Relaxed point defects in Y7ScO12 (C2/c)

Each is one defect in a periodic cell, named by the atoms that it adds and removes. Nearby atoms may have rearranged, and its site needn't be the most stable one. Unless it was free, the lattice is the bulk crystal's, which may come from another functional.

O in place of one Y atom (O49Sc4Y27, charge -3), loosely relaxed in r2SCAN:
80
Lattice="-7.4133 0 7.4506 0 -10.5176 0 7.42 0 7.4553" pbc="T T T"
O 0.221 -9.099 1.616
Y 1.544 -2.603 1.631
O 0.039 -4.402 1.922
Y -1.849 -3.039 1.865
O -0.338 -1.566 2.227
O 0.087 -8.042 2.706
O -2.172 -6.621 3.375
Y 0.258 -10.464 3.506
O 2.128 -1.423 3.482
O 1.787 -6.254 3.699
O -1.782 -9.546 3.785
Y -0.292 -5.393 3.864
O -2.086 -3.904 3.961
O 2.155 -9.201 4.056
Y -2.135 -7.918 5.289
O 4.003 -6.726 5.411
O -3.419 -1.497 5.362
O -4.036 -9.151 5.526
O 3.388 -3.901 5.533
Y 1.863 -2.254 5.549
O -0.04 -0.951 5.479
Y 1.906 -7.588 5.559
O 0.32 -3.925 5.576
Y -5.59 -2.306 5.63
O -0.246 -6.783 5.7
O -3.637 -6.216 5.679
O 3.774 -0.992 5.681
Y -1.57 -2.629 5.754
O 1.631 -9.2 7.11
O -5.777 -3.982 7.113
O -1.61 -9.097 7.159
Y 4.012 -5.294 7.212
O 5.779 -3.828 7.196
Y -3.449 -0.059 7.193
O 5.117 -9.261 7.288
O -2.015 -4.213 7.324
Y -0.005 -5.283 7.402
Sc -0.008 -0.02 7.425
O 2.016 -6.342 7.512
Y 3.421 -10.51 7.644
O -5.164 -1.283 7.568
O -5.767 -6.727 7.69
Y -4.009 -5.235 7.653
O 1.599 -1.476 7.669
O -1.648 -1.359 7.72
O 5.768 -6.574 7.759
Y 1.554 -7.935 9.07
O 0.236 -3.804 9.114
O -3.76 -9.565 9.163
Y 5.479 -8.234 9.229
O -0.334 -6.651 9.235
O 3.619 -4.337 9.197
Y -1.851 -8.331 9.292
O -3.355 -6.635 9.344
Y -1.883 -2.95 9.273
O 4.01 -1.411 9.321
O 0.039 -9.616 9.367
O 3.375 -9.076 9.491
Y -5.233 -7.883 9.537
O -3.971 -3.799 9.453
Y 2.109 -2.661 9.535
O -2.089 -1.358 10.795
O 2.069 -6.678 10.891
Y 0.287 -5.227 10.942
O 1.711 -1.081 11.038
Sc 3.691 -5.274 11.164
Y -3.673 -5.248 11.17
O -1.683 -4.196 11.213
Sc -3.697 -0.021 11.153
Y 3.679 -0.036 11.155
O -2.119 -9.118 11.378
Y -0.26 -0.068 11.416
O 2.044 -3.928 11.486
O 0.336 -8.975 12.69
Y -2.083 -2.608 12.787
O -0.042 -6.143 12.938
Y 1.843 -7.503 13.011
O -0.201 -1.656 12.964
Y -1.549 -7.942 13.244
Sc 0 -5.274 14.888

O in place of one Y atom (O49Sc4Y27, charge -5), loosely relaxed in r2SCAN:
80
Lattice="-7.4133 0 7.4506 0 -10.5176 0 7.42 0 7.4553" pbc="T T T"
Y 1.606 -2.58 1.686
Y -1.781 -8.237 1.871
Y -1.802 -3.04 1.902
O 0.235 -8.817 1.986
O 0.097 -4.412 1.989
O -0.283 -1.585 2.206
Y 0.285 -10.471 3.474
O -2.03 -6.585 3.457
O 2.162 -1.399 3.576
O 1.786 -6.316 3.717
Y -3.669 -0.006 3.709
Sc -3.67 -5.262 3.753
O -1.708 -9.477 3.879
O 2 -9.176 3.961
Y -0.22 -5.343 3.982
O -2.041 -3.87 4.023
Sc 3.745 -10.347 4.09
Y -2.087 -7.883 5.374
O 4.135 -6.579 5.417
O -3.369 -1.461 5.397
O -0.019 -0.947 5.526
O -4.009 -9.127 5.56
Y 2.114 -7.697 5.611
O 3.397 -3.918 5.554
Y 1.906 -2.243 5.61
O -3.609 -6.193 5.714
O 0.359 -3.899 5.657
Y -5.528 -2.296 5.668
O 3.753 -9.137 5.78
O -0.224 -6.744 5.787
Y -1.537 -2.593 5.828
O 3.851 -1.191 5.814
Y 5.744 -8.129 5.93
O 1.538 -9.158 7.216
O -1.586 -9.091 7.201
Y 4.06 -5.291 7.233
O -5.742 -3.961 7.162
O 5.825 -3.844 7.247
Y -3.424 -0.016 7.253
O -1.97 -4.198 7.382
Sc -7.385 -5.292 7.457
Y 0.058 -5.284 7.458
Sc 0.041 -0.003 7.48
Y 3.555 -10.378 7.578
O 5.538 -9.5 7.613
O 2.085 -6.344 7.562
O -5.122 -1.273 7.604
O -5.745 -6.692 7.704
Y -3.971 -5.221 7.692
O 1.656 -1.424 7.727
O 5.785 -6.602 7.796
O -1.64 -1.341 7.781
O -3.75 -9.462 9.149
Y 1.587 -7.942 9.118
O 3.67 -4.332 9.248
O 0.287 -3.762 9.171
Y -1.834 -8.299 9.311
O -0.278 -6.623 9.28
Y -1.855 -2.904 9.344
O 0.077 -9.616 9.42
O -3.325 -6.591 9.355
O 4.08 -1.411 9.402
O 3.442 -9.037 9.509
O -3.929 -3.77 9.483
Y -5.287 -7.91 9.553
Y 2.181 -2.611 9.567
O 2.123 -6.661 10.939
O -2.057 -1.337 10.9
Y 0.33 -5.212 10.991
O 1.782 -1.048 11.082
Y -3.658 -5.249 11.189
O -1.657 -4.212 11.219
O -1.969 -9.101 11.307
Y -0.218 -0.064 11.44
O 2.115 -3.914 11.527
O 0.34 -8.988 12.773
Y -2.02 -2.653 12.816
O 0.015 -6.1 12.978
O -0.132 -1.693 12.977
Y 1.833 -7.501 13.053

O in place of one Y atom (O49Sc4Y27, charge +2, atomic moments summing to 2.5 μB), loosely relaxed in r2SCAN:
80
Lattice="-7.4133 0 7.4506 0 -10.5176 0 7.42 0 7.4553" pbc="T T T"
Sc 0.021 -5.249 0.022
Y 1.597 -2.649 1.627
O 0.276 -9.052 1.719
O -0.295 -1.385 1.796
Y -1.857 -8.293 1.891
O 0.073 -4.317 2.008
O -2.131 -6.488 3.219
Y 0.297 -10.511 3.505
O 2.114 -1.448 3.472
O -1.705 -9.597 3.718
O 1.623 -6.364 3.755
Y 3.69 -5.232 3.75
Y -0.326 -5.267 3.914
O -2.076 -3.792 3.949
O 2.108 -9.213 4.019
Y 5.331 -2.617 5.371
O -3.464 -1.477 5.439
O 4.006 -6.757 5.454
O -0.017 -0.995 5.501
O -4.202 -9.209 5.553
Y 1.991 -7.655 5.577
Y -5.506 -7.37 5.554
O -3.729 -5.984 5.609
O 0.31 -3.981 5.625
O 3.409 -3.897 5.57
Y 1.884 -2.285 5.556
O 3.776 -0.969 5.67
Y -1.6 -2.613 5.805
O -1.552 -7.929 5.909
O -0.468 -7.048 5.881
O -1.493 -8.789 6.986
O 1.697 -9.23 7.114
O -5.758 -3.913 7.148
O 5.81 -3.846 7.213
Y -3.463 -0.056 7.226
Y 3.992 -5.286 7.257
O 5.449 -9.471 7.373
O -1.993 -4.148 7.391
Sc 0.155 -0.117 7.441
Y -7.372 -10.515 7.457
O 1.952 -6.334 7.453
Y -0.005 -5.187 7.54
O -5.359 -1.057 7.54
O -5.752 -6.668 7.705
Y -3.961 -5.211 7.682
O 1.651 -1.465 7.681
Y 3.487 0.001 7.662
O -1.646 -1.222 7.755
O 5.776 -6.597 7.852
Y 1.579 -7.901 9.054
O -3.684 -9.515 9.163
O 3.621 -4.28 9.199
O 0.229 -3.751 9.161
O -0.012 -9.555 9.326
O -0.335 -6.61 9.266
Y 5.567 -3.005 9.302
Y -1.876 -2.894 9.324
O 4.033 -1.38 9.345
O 3.441 -9.055 9.436
O -3.404 -6.607 9.421
Y -1.867 -8.214 9.451
Y -5.3 -7.891 9.549
O -3.949 -3.774 9.478
Y 2.123 -2.629 9.559
O 2.048 -6.643 10.878
O -2.014 -1.307 10.869
Y 0.243 -5.215 10.968
O 1.701 -1.045 11.081
Y 3.735 -0.007 11.142
Sc 3.626 -5.188 11.173
O -1.719 -4.178 11.247
Sc -3.682 -0.032 11.188
Y -0.24 -0.009 11.387
O -2.042 -9.058 11.474
O 1.99 -3.891 11.476
O -0.046 -6.18 12.973
Y 1.86 -2.316 13.039
O 0.429 -9.116 13.084
O -0.222 -1.452 13.193
Y -1.526 -7.863 13.321

O in place of one Y atom (O49Sc4Y27, charge -2, atomic moments summing to 0.9 μB), loosely relaxed in r2SCAN:
80
Lattice="-7.4133 0 7.4506 0 -10.5176 0 7.42 0 7.4553" pbc="T T T"
O 0.203 -9.104 1.598
Y 1.566 -2.623 1.622
O 0.044 -4.378 1.929
O -0.323 -1.535 2.196
O 0.071 -8.065 2.663
O -2.163 -6.615 3.375
Y 0.273 -10.467 3.542
O 2.106 -1.432 3.488
O 1.778 -6.27 3.681
O -1.767 -9.528 3.777
Y -0.29 -5.378 3.876
O 2.137 -9.201 4.044
O -2.083 -3.893 3.957
Y -2.135 -7.901 5.299
O 4 -6.727 5.407
O -3.424 -1.493 5.373
O -4.028 -9.148 5.523
O 3.388 -3.901 5.531
O -0.046 -0.959 5.48
Y 1.905 -7.588 5.565
O 0.316 -3.925 5.583
Y -5.584 -2.318 5.617
Y 1.859 -2.266 5.566
O -0.24 -6.781 5.698
O -3.637 -6.214 5.677
O 3.767 -0.986 5.675
Y -1.579 -2.637 5.769
O 1.629 -9.203 7.108
O -5.77 -3.98 7.118
O -1.61 -9.095 7.161
Y 4.003 -5.294 7.204
O 5.783 -3.83 7.195
Y -3.436 -0.048 7.19
O 5.105 -9.253 7.285
O -2.013 -4.216 7.332
Y -0.004 -5.286 7.41
Sc -0.009 -0.02 7.432
O 2.016 -6.344 7.513
O -5.169 -1.279 7.562
Y 3.409 0 7.646
O -5.771 -6.732 7.698
Y -4 -5.243 7.653
O 1.6 -1.478 7.675
O -1.649 -1.357 7.725
O 5.764 -6.576 7.756
Y 1.552 -7.932 9.072
O 0.24 -3.805 9.118
O -3.753 -9.575 9.169
Y 5.441 -8.22 9.228
O -0.331 -6.65 9.24
O 3.624 -4.334 9.194
Y -1.841 -8.326 9.29
O -3.354 -6.641 9.345
Y 5.56 -3.051 9.311
Y -1.875 -2.952 9.277
O 4.021 -1.408 9.329
O 0.041 -9.616 9.37
O 3.371 -9.083 9.489
Y -5.209 -7.887 9.538
O -3.967 -3.802 9.451
Y 2.111 -2.668 9.536
O -2.093 -1.357 10.799
O 2.073 -6.677 10.892
Y 0.284 -5.227 10.944
O 1.718 -1.078 11.044
Sc 3.692 -5.274 11.164
Y -3.674 -5.25 11.171
O -1.688 -4.199 11.216
Sc -3.691 -0.021 11.154
Y 3.68 -0.034 11.161
O -2.123 -9.121 11.379
Y -0.264 -0.063 11.411
O 2.046 -3.929 11.483
O 0.329 -8.971 12.688
Y -2.087 -2.61 12.785
O -0.04 -6.142 12.945
Y 1.845 -7.502 13.012
O -0.193 -1.663 12.952
Y -1.551 -7.93 13.238
Sc 0.004 -5.276 14.889

O in place of one Y atom (O49Sc4Y27, charge -4, atomic moments summing to 0.9 μB), loosely relaxed in r2SCAN:
80
Lattice="-7.4133 0 7.4506 0 -10.5176 0 7.42 0 7.4553" pbc="T T T"
O 0.297 -9.248 1.541
Y 1.546 -2.626 1.64
Y -1.776 -8.266 1.795
O 0.033 -4.429 1.905
Y -1.85 -3.06 1.872
Y 2.021 -7.877 2.122
O -0.333 -1.622 2.27
O 0.034 -7.78 3.095
O -2.291 -6.643 3.336
Y 0.272 -10.448 3.468
O 2.148 -1.426 3.471
O -1.784 -9.608 3.776
O 1.841 -6.144 3.754
Y -0.301 -5.505 3.807
O -2.089 -3.936 3.956
O 2.18 -9.201 4.076
Y -2.112 -7.935 5.242
O -3.422 -1.499 5.347
O 4.007 -6.747 5.428
O -4.032 -9.153 5.507
Y 1.862 -7.566 5.535
O 3.41 -3.897 5.546
Y 1.864 -2.254 5.541
O -0.029 -0.945 5.481
O 0.325 -3.913 5.583
Y -5.587 -2.307 5.627
O -3.64 -6.23 5.686
Y -1.559 -2.634 5.73
O 3.781 -0.986 5.679
O -0.29 -6.75 5.758
O 1.633 -9.187 7.101
O -1.622 -9.1 7.143
O -5.769 -3.988 7.106
Y 4.014 -5.312 7.216
O 5.778 -3.829 7.194
Y -3.457 -0.053 7.188
O 5.168 -9.286 7.297
O -2.027 -4.199 7.32
Y -0.009 -5.26 7.39
Sc -0.005 -0.015 7.41
O 2.008 -6.334 7.505
Y 3.441 -10.489 7.642
O -5.143 -1.316 7.573
O -5.792 -6.715 7.681
Y -4.007 -5.258 7.662
O 1.605 -1.462 7.666
O -1.65 -1.353 7.709
O 5.79 -6.582 7.754
Y 1.564 -7.931 9.063
O 0.23 -3.784 9.111
O -3.783 -9.561 9.161
O -0.343 -6.642 9.235
O 3.604 -4.332 9.189
Y -1.884 -8.318 9.273
Y -1.884 -2.939 9.265
O 4.013 -1.418 9.311
O 0.034 -9.603 9.358
O -3.389 -6.647 9.351
O 3.395 -9.07 9.474
O -3.959 -3.808 9.456
Y 2.106 -2.656 9.523
O -2.082 -1.349 10.786
O 2.041 -6.679 10.898
Y 0.285 -5.22 10.931
O 1.704 -1.081 11.026
Sc -3.697 -0.005 11.13
Y 3.671 -0.032 11.131
Y -3.629 -5.261 11.179
Sc 3.677 -5.283 11.168
O -1.662 -4.169 11.216
O -2.11 -9.11 11.365
Y -0.261 -0.065 11.399
O 2.027 -3.918 11.48
O 0.343 -8.979 12.676
Y -2.081 -2.595 12.792
O -0.052 -6.148 12.92
Y 1.845 -7.507 13.011
O -0.195 -1.645 12.964
Y -1.545 -7.957 13.251
Sc 0.001 -5.276 14.87

O in place of one Sc atom (O49Sc3Y28, charge +1, atomic moments summing to 1.7 μB), loosely relaxed in r2SCAN:
80
Lattice="-7.4133 0 7.4506 0 -10.5176 0 7.42 0 7.4553" pbc="T T T"
Y 1.628 -2.617 1.639
O 0.24 -9.016 1.71
O -0.327 -1.321 1.799
Y -1.833 -8.24 1.921
Y -1.855 -2.996 1.872
O 0.119 -4.077 2.217
O -2.038 -6.585 3.341
Y 0.283 -10.498 3.505
O 2.082 -1.412 3.471
O 1.688 -6.331 3.672
Sc -3.713 -5.251 3.741
Y 3.696 -5.262 3.733
O -1.694 -9.45 3.771
Y -0.271 -5.287 3.997
O -2.119 -3.858 4.018
O 2.057 -9.196 4.072
Y -2.101 -7.884 5.338
Y 5.273 -2.579 5.365
O -3.463 -1.474 5.425
O -4.01 -9.162 5.508
O 3.965 -6.733 5.497
O 3.329 -3.877 5.501
O -0.085 -0.95 5.485
Y -5.497 -7.583 5.589
Y 1.848 -7.582 5.617
Y 1.827 -2.224 5.578
Y 5.68 -8.087 5.729
O -3.6 -6.229 5.659
O 0.304 -3.882 5.677
O 3.748 -0.911 5.679
O -0.249 -6.751 5.769
Y -1.605 -2.63 5.851
O 1.662 -9.191 7.151
O -1.629 -9.096 7.178
Y 3.941 -5.156 7.196
O -5.494 -3.809 7.184
Y -3.422 -0.029 7.222
O 5.491 -3.582 7.276
O 5.373 -9.424 7.395
O -1.997 -4.221 7.399
Sc -0.002 -0.007 7.446
Y 0.004 -5.263 7.465
O -5.413 -1.019 7.499
Y -7.408 -0.007 7.45
O -5.513 -6.915 7.645
O 5.971 -6.518 7.582
O 2.022 -6.306 7.551
Y -3.94 -5.293 7.699
O 1.613 -1.452 7.706
Y 3.401 -0.005 7.692
O -1.664 -1.341 7.78
Y 1.591 -7.898 9.094
O -3.774 -9.59 9.208
O 0.249 -3.8 9.198
Y -1.851 -8.299 9.279
O -0.325 -6.635 9.281
O 3.62 -4.356 9.26
Y -1.86 -2.951 9.326
O 0.063 -9.566 9.393
O -3.357 -6.657 9.433
O 4.012 -1.376 9.389
O 3.477 -9.021 9.477
O -3.924 -3.791 9.506
Y -5.276 -7.923 9.591
Y 2.129 -2.656 9.554
O -2.05 -1.341 10.845
Y 0.273 -5.194 10.919
O 1.994 -6.696 10.992
O 1.702 -1.057 11.08
Sc -3.732 -0.035 11.146
Y 3.716 -0.018 11.168
O -1.677 -4.228 11.314
O -2.103 -9.136 11.365
Y -0.274 -0.052 11.352
O 2.018 -3.932 11.517
O 0.27 -9.118 13.04
Y 1.852 -2.29 13.023
O -0.195 -6.261 13.115
O -0.243 -1.458 13.173
O -0.356 -5.819 14.462

O in place of one Sc atom (O49Sc3Y28, charge -1), loosely relaxed in r2SCAN:
80
Lattice="-7.4133 0 7.4506 0 -10.5176 0 7.42 0 7.4553" pbc="T T T"
O 0.242 -9.016 1.712
O -0.329 -1.296 1.774
Y -1.819 -8.218 1.886
Y -1.819 -2.992 1.926
O 0.114 -4.01 2.301
O -2.025 -6.589 3.336
Y 0.287 -10.503 3.477
O 2.088 -1.416 3.452
O 1.684 -6.341 3.671
Y 3.69 -5.267 3.736
O -1.686 -9.438 3.76
Sc -3.717 -5.252 3.757
Y -0.271 -5.246 3.972
O 2.056 -9.211 4.078
O -2.171 -3.871 4.079
Y -2.095 -7.864 5.329
Y 5.266 -2.576 5.372
O -3.442 -1.448 5.427
O -3.99 -9.155 5.5
O 3.946 -6.743 5.476
O 3.316 -3.881 5.49
O -0.088 -0.951 5.478
Y -5.514 -7.579 5.62
Y 1.853 -7.579 5.604
O -3.593 -6.231 5.64
Y -5.537 -2.319 5.608
Y 1.822 -2.23 5.554
Y 5.701 -8.055 5.746
O 0.298 -3.873 5.702
O 3.735 -0.907 5.673
O -0.242 -6.751 5.778
Y -1.624 -2.644 5.872
O 1.671 -9.201 7.149
O -5.392 -3.78 7.142
O -1.614 -9.092 7.179
Y 3.972 -5.152 7.211
Y -3.428 -0.011 7.217
O 5.349 -3.435 7.323
O 5.369 -9.439 7.385
O -1.989 -4.237 7.418
Sc 0 -0.013 7.445
O 2.032 -6.305 7.549
Y 0.002 -5.269 7.467
O -5.419 -0.958 7.492
O -5.396 -7.019 7.641
O 5.855 -6.547 7.579
Y -3.989 -5.294 7.674
O 1.619 -1.461 7.701
Y 3.415 -0.023 7.701
O -1.664 -1.341 7.794
Y -5.792 -2.674 9.035
Y 1.6 -7.894 9.089
O -3.747 -9.6 9.22
O 0.25 -3.806 9.202
Y -1.848 -8.3 9.293
O -0.311 -6.646 9.279
O 3.618 -4.376 9.279
Y -1.871 -2.972 9.338
O 0.075 -9.574 9.395
O 4.011 -1.371 9.417
O 3.484 -9.016 9.467
O -3.32 -6.659 9.486
O -3.92 -3.801 9.532
Y -5.258 -7.921 9.568
Y 2.138 -2.67 9.569
O -2.052 -1.341 10.84
Y 0.27 -5.215 10.944
O 1.995 -6.711 10.98
O 1.712 -1.054 11.071
Sc -3.734 -0.039 11.141
Y 3.715 -0.008 11.173
O -1.675 -4.223 11.323
O -2.088 -9.14 11.378
Y -0.261 -0.071 11.363
O 2.006 -3.935 11.503
O 0.276 -9.156 13.024
O -0.184 -6.337 13.039
O -0.239 -1.482 13.175
O -0.533 -5.701 14.342
Y 0.013 -0.004 14.896

O in place of one Sc atom (O49Sc3Y28, charge -3), loosely relaxed in r2SCAN:
80
Lattice="-7.4133 0 7.4506 0 -10.5176 0 7.42 0 7.4553" pbc="T T T"
O 0.293 -9.017 1.737
O -0.288 -1.298 1.808
Y -1.83 -8.263 1.919
Y -1.779 -2.999 1.88
O 0.157 -4.009 2.28
O -1.98 -6.6 3.39
Y 0.329 -10.478 3.487
O 2.129 -1.385 3.459
O 1.715 -6.305 3.624
Sc -3.68 -5.252 3.71
Y -3.692 -0.022 3.747
O -1.667 -9.477 3.83
Y -0.252 -5.241 3.952
O -2.114 -3.834 4.045
O 2.097 -9.175 4.064
Y -2.106 -7.845 5.338
O 3.978 -6.675 5.347
Y 5.31 -2.568 5.349
O 3.35 -3.829 5.434
O -3.994 -9.131 5.507
O -3.428 -1.455 5.461
O -0.041 -0.917 5.491
Y 1.902 -7.517 5.568
O -3.594 -6.185 5.625
Y -5.523 -2.328 5.613
Y 1.862 -2.199 5.556
O -0.232 -6.74 5.74
O 0.322 -3.841 5.669
O 3.772 -0.904 5.669
Y 5.78 -7.897 5.831
Y -1.585 -2.607 5.847
O 1.731 -9.16 7.111
Y -3.401 -10.486 7.22
O -1.581 -9.048 7.208
Y 3.973 -5.142 7.204
O -5.418 -3.782 7.151
O 5.462 -3.485 7.268
Y -7.359 -10.509 7.45
O 5.475 -9.576 7.413
O 1.954 -6.197 7.437
Y -0.02 -5.241 7.435
O -2.007 -4.178 7.376
Sc 0.049 -10.478 7.456
O -5.354 -0.971 7.516
O -5.428 -6.983 7.611
Y -3.99 -5.274 7.644
O 1.656 -1.421 7.701
Y 3.484 -0.003 7.71
O 5.742 -6.567 7.751
O -1.617 -1.289 7.779
O 4.356 -7.186 7.939
Y 1.721 -7.826 9.01
Y -5.76 -2.648 9.043
O 0.265 -3.757 9.133
O -3.694 -9.56 9.23
O -0.248 -6.639 9.21
Y -1.78 -8.263 9.347
O 3.648 -4.302 9.253
Y -1.829 -2.927 9.313
O 0.143 -9.531 9.409
O -3.286 -6.628 9.425
O 4.048 -1.388 9.42
O 3.442 -9.141 9.528
Y -5.23 -7.893 9.535
O -3.884 -3.755 9.491
Y 2.148 -2.657 9.568
O 2.175 -6.657 10.849
O -2.007 -1.292 10.827
Y 0.298 -5.262 10.939
Y -3.667 -5.227 11.148
O 1.725 -1.061 11.086
Sc -3.673 -10.501 11.171
O -1.643 -4.154 11.258
O -2.052 -9.102 11.437
Y -0.223 -0.014 11.406
O 2.044 -3.925 11.498
O -0.136 -6.53 12.59
Y 1.828 -7.5 13.006
O 0.349 -9.202 13.095
O -0.199 -1.485 13.174

O in place of one Sc atom (O49Sc3Y28, charge -2, atomic moments summing to 0.9 μB), loosely relaxed in r2SCAN:
80
Lattice="-7.4133 0 7.4506 0 -10.5176 0 7.42 0 7.4553" pbc="T T T"
O 0.299 -9.04 1.74
O -0.3 -1.303 1.793
Y -1.793 -3.001 1.882
Y -1.791 -8.334 1.975
O 0.135 -4.026 2.26
O -1.972 -6.62 3.37
Y 0.341 -10.504 3.489
O 2.127 -1.389 3.456
O 1.725 -6.317 3.638
Sc -3.688 -5.256 3.711
Y -3.708 -0.024 3.746
O -1.664 -9.499 3.844
Y -0.249 -5.244 3.952
O -2.12 -3.849 4.039
O 2.095 -9.182 4.066
Y -2.108 -7.851 5.348
O 3.986 -6.672 5.44
O 3.33 -3.815 5.395
O -3.993 -9.138 5.508
Y 1.85 -2.189 5.549
O -3.431 -1.46 5.451
O -0.046 -0.928 5.488
Y 1.886 -7.536 5.579
O -3.592 -6.193 5.623
Y -5.525 -2.332 5.609
O -0.229 -6.746 5.745
O 0.331 -3.849 5.675
O 3.776 -0.891 5.666
Y -1.589 -2.623 5.841
O 1.73 -9.17 7.123
Y -3.408 -10.501 7.216
O -1.584 -9.064 7.196
Y 3.895 -5.038 7.151
O -5.409 -3.778 7.152
O 5.418 -3.464 7.255
Sc 0.038 -10.5 7.449
O 5.455 -9.469 7.405
Y -0.014 -5.252 7.444
O -1.995 -4.188 7.38
Y -7.366 0 7.437
O 1.976 -6.237 7.472
O -5.375 -0.97 7.509
O -5.431 -6.983 7.619
Y -3.987 -5.278 7.645
O 1.658 -1.428 7.696
Y 3.474 -0.005 7.702
O 5.842 -6.434 7.847
O -1.623 -1.303 7.772
O 4.582 -6.979 8.004
Y 1.677 -7.855 9.037
Y -5.768 -2.661 9.038
O 0.266 -3.767 9.141
O -3.7 -9.572 9.224
O -0.266 -6.647 9.224
O 3.64 -4.307 9.24
Y -1.792 -8.275 9.314
Y -1.832 -2.938 9.306
O 0.129 -9.547 9.4
O -3.29 -6.639 9.428
O 4.038 -1.375 9.413
O 3.47 -9.105 9.51
Y -5.227 -7.902 9.538
O -3.891 -3.776 9.499
Y 2.141 -2.65 9.57
O -2.011 -1.291 10.816
O 2.154 -6.67 10.862
Y 0.298 -5.256 10.941
Y -3.664 -5.243 11.14
O 1.72 -1.059 11.084
Sc -3.683 -10.508 11.158
O -1.649 -4.164 11.256
O -2.047 -9.092 11.413
Y -0.224 -0.031 11.384
O 2.048 -3.929 11.493
O -0.141 -6.498 12.642
Y -2.107 -2.556 12.772
Y 1.841 -7.503 13.016
O 0.34 -9.201 13.071
Y -1.607 -7.931 13.204
O -0.208 -1.482 13.17

O in place of one Sc atom (O49Sc3Y28, charge -4, atomic moments summing to 0.9 μB), relaxed in r2SCAN:
80
Lattice="-7.4133 0 7.4506 0 -10.5176 0 7.42 0 7.4553" pbc="T T T"
O 0.278 -8.99 1.734
O -0.28 -1.294 1.821
Y -1.773 -3.004 1.868
O 0.167 -4.003 2.289
O -1.997 -6.579 3.382
Y 0.314 -10.444 3.488
O 2.13 -1.369 3.469
O 1.726 -6.294 3.631
Sc -3.67 -5.236 3.721
O -1.679 -9.46 3.802
Y -3.667 -0.061 3.755
Y -0.25 -5.241 3.95
O -2.111 -3.815 4.046
O 2.104 -9.153 4.07
Y -2.098 -7.854 5.316
O 4.027 -6.666 5.304
Y 5.305 -2.58 5.382
O -3.984 -9.142 5.505
O 3.368 -3.831 5.456
O -3.438 -1.471 5.491
O -0.049 -0.911 5.483
Y 1.948 -7.491 5.591
O -3.58 -6.183 5.633
Y -5.533 -2.333 5.62
Y 1.866 -2.205 5.565
O -0.23 -6.748 5.722
O 0.308 -3.832 5.656
O 3.765 -0.9 5.686
Y -1.578 -2.588 5.849
Y 5.791 -7.889 5.873
O 1.66 -9.153 7.089
Y -3.401 -10.476 7.232
O -1.595 -9.031 7.214
O -5.429 -3.785 7.164
Y 4.058 -5.286 7.255
O 5.498 -3.538 7.274
O 5.487 -9.629 7.417
O 1.92 -6.054 7.366
Y -0.051 -5.235 7.419
O -2.028 -4.15 7.376
Y -7.351 -10.498 7.469
Sc 0.045 -10.454 7.479
O -5.347 -0.974 7.532
O -5.402 -6.997 7.598
Y -3.991 -5.272 7.647
Y 3.461 -10.467 7.716
O 5.901 -6.577 7.727
O 1.654 -1.408 7.704
O -1.631 -1.279 7.788
O 3.945 -7.47 7.876
Y 1.838 -7.755 8.949
O 0.256 -3.747 9.125
Y -5.756 -2.637 9.06
O -3.69 -9.55 9.243
O -0.215 -6.64 9.188
Y 5.491 -8.187 9.278
O 3.669 -4.323 9.264
Y -1.826 -2.909 9.325
O 0.128 -9.553 9.408
Y -1.756 -8.254 9.36
O -3.275 -6.612 9.425
O 4.052 -1.404 9.396
Y -5.234 -7.884 9.539
O -3.879 -3.739 9.494
Y 2.157 -2.668 9.549
O 3.361 -9.217 9.614
O 2.2 -6.639 10.839
O -2.009 -1.292 10.848
Y 0.306 -5.264 10.919
O 1.728 -1.092 11.091
Sc -3.666 -10.488 11.191
Y -3.662 -5.202 11.162
O -1.63 -4.146 11.263
O -2.042 -9.11 11.446
Y -0.212 -0.014 11.41
O 2.043 -3.924 11.499
O -0.115 -6.561 12.539
Y 1.842 -7.509 12.988
O 0.368 -9.209 13.107
O -0.197 -1.486 13.191

Y in place of one O atom (O47Sc4Y29, charge +1, atomic moments summing to 1.3 μB), loosely relaxed in r2SCAN:
80
Lattice="-7.4133 0 7.4506 0 -10.5176 0 7.42 0 7.4553" pbc="T T T"
O 0.283 -8.981 1.74
Y 1.661 -2.607 1.669
Y -1.888 -2.96 1.933
O -0.316 -1.344 1.89
O 0.059 -4.162 1.974
O -2.037 -6.558 3.416
O 2.105 -1.446 3.51
Y 0.299 -10.479 3.551
O 1.721 -6.31 3.711
Sc -3.694 -5.187 3.721
Y 3.687 -5.209 3.731
Y -3.671 -0.071 3.714
O -1.675 -9.433 3.772
Y -0.252 -5.268 3.924
O -2.069 -3.797 3.987
O 2.095 -9.232 4.14
Y 5.287 -2.605 5.315
O -3.937 -9.194 5.424
Y -2.083 -7.857 5.364
O 3.927 -6.7 5.448
O -3.461 -1.492 5.45
O -0.08 -0.971 5.478
Y 1.825 -7.558 5.645
O -3.664 -6.216 5.616
O 0.324 -3.883 5.639
O 3.387 -3.871 5.552
Y -5.528 -2.319 5.578
Y 1.843 -2.245 5.61
O -0.243 -6.717 5.739
O 3.8 -0.953 5.71
Y -1.599 -2.636 5.852
O 1.635 -9.197 7.14
Y -3.472 -10.505 7.22
O -1.636 -9.096 7.174
O -5.691 -3.916 7.151
O 5.707 -3.677 7.242
Y 3.964 -5.242 7.265
O 5.417 -9.337 7.375
O -2.016 -4.247 7.377
Sc -0.037 -0.035 7.434
Y -7.156 -7.669 7.493
O 2.026 -6.32 7.543
Y 0.014 -5.26 7.456
Sc 7.364 -4.858 7.468
O -5.447 -1.055 7.538
Y 7.31 -0.205 7.472
Y -3.978 -5.32 7.648
Y 3.392 -10.488 7.658
O 1.616 -1.437 7.697
O 5.807 -6.498 7.837
O -1.7 -1.348 7.764
Y 1.524 -7.954 9.094
O -0.331 -6.648 9.225
O 3.651 -4.246 9.222
O 0.247 -3.804 9.179
O -3.701 -9.664 9.278
O 0.002 -9.676 9.342
Y -1.81 -8.326 9.278
Y -1.839 -2.961 9.306
O 4.019 -1.352 9.324
Y 5.368 -8.179 9.425
O -3.344 -6.649 9.421
O 3.409 -9.077 9.492
O -3.932 -3.793 9.462
Y 2.091 -2.641 9.549
Y -5.08 -7.965 9.767
O 2.203 -6.535 10.709
O -1.994 -1.357 10.861
Y 0.291 -5.269 10.953
O 1.726 -1.07 11.109
Sc -3.669 -0.088 11.178
O -1.674 -4.248 11.293
Y -0.192 -10.509 11.395
O -2.091 -9.163 11.4
O 2.029 -3.913 11.51
Y 2.012 -7.657 12.592
Y -1.772 -7.919 13.06
O 0.09 -6.316 13.07
O -0.231 -1.516 13.176
O 0.36 -9.165 13.281
